Relaxed crystal structures

CuCoSc2O5 (P3m1), relaxed in r2SCAN+U+rVV10:
{"group": "P3m1", "cell": {"a": 3.274, "c": 11.278}, "sites": [["Cu", "1a", 0, 0, 0], ["Co", "1b", "1/3", "2/3", 0.4994], ["Sc", "1c", "2/3", "1/3", 0.2517], ["Sc", "1c", "2/3", "1/3", 0.7509], ["O", "1a", 0, 0, 0.1615], ["O", "1a", 0, 0, 0.8372], ["O", "1b", "1/3", "2/3", 0.333], ["O", "1b", "1/3", "2/3", 0.664], ["O", "1c", "2/3", "1/3", 0.4899]]}

Cu3FeGaRh3O9 (P3m1), relaxed in r2SCAN+U+rVV10:
{"group": "P3m1", "cell": {"a": 3.11, "c": 23.042}, "sites": [["Fe", "1b", "1/3", "2/3", -0.0003], ["O", "1a", 0, 0, -0.0003], ["O", "1b", "1/3", "2/3", 0.0896], ["Rh", "1a", 0, 0, 0.1328], ["O", "1c", "2/3", "1/3", 0.1756], ["Cu", "1c", "2/3", "1/3", 0.2553], ["O", "1c", "2/3", "1/3", 0.3357], ["Ga", "1b", "1/3", "2/3", 0.3771], ["O", "1a", 0, 0, 0.4186], ["Cu", "1a", 0, 0, 0.499], ["O", "1a", 0, 0, 0.5787], ["Rh", "1b", "1/3", "2/3", 0.6214], ["O", "1c", "2/3", "1/3", 0.6642], ["Cu", "1c", "2/3", "1/3", 0.744], ["O", "1c", "2/3", "1/3", 0.8238], ["Rh", "1a", 0, 0, 0.8666], ["O", "1b", "1/3", "2/3", 0.9098]]}

Cu3FeGa2Rh2O9 (P-6m2), relaxed in r2SCAN+U+rVV10:
{"group": "P-6m2", "cell": {"a": 3.087, "c": 23.106}, "sites": [["Fe", "1c", "1/3", "2/3", 0], ["O", "1a", 0, 0, 0], ["O", "2h", "1/3", "2/3", 0.0898], ["Rh", "2g", 0, 0, 0.1335], ["O", "2i", "2/3", "1/3", 0.1768], ["Cu", "2i", "2/3", "1/3", 0.2563], ["O", "2i", "2/3", "1/3", 0.3365], ["Ga", "2h", "1/3", "2/3", 0.3782], ["O", "2g", 0, 0, 0.4198], ["Cu", "1b", 0, 0, 0.5]]}

Cu5FeGa4Rh2O13 (P-6m2), relaxed in r2SCAN+U+rVV10:
{"group": "P-6m2", "cell": {"a": 3.049, "c": 34.588}, "sites": [["Fe", "1c", "1/3", "2/3", 0], ["O", "1a", 0, 0, 0], ["O", "2h", "1/3", "2/3", 0.0602], ["Rh", "2g", 0, 0, 0.0899], ["O", "2i", "2/3", "1/3", 0.1195], ["Cu", "2i", "2/3", "1/3", 0.1727], ["O", "2i", "2/3", "1/3", 0.2264], ["Ga", "2h", "1/3", "2/3", 0.2546], ["O", "2g", 0, 0, 0.2828], ["Cu", "2g", 0, 0, 0.3364], ["O", "2g", 0, 0, 0.39], ["Ga", "2i", "2/3", "1/3", 0.4182], ["O", "2h", "1/3", "2/3", 0.4464], ["Cu", "1d", "1/3", "2/3", 0.5]]}
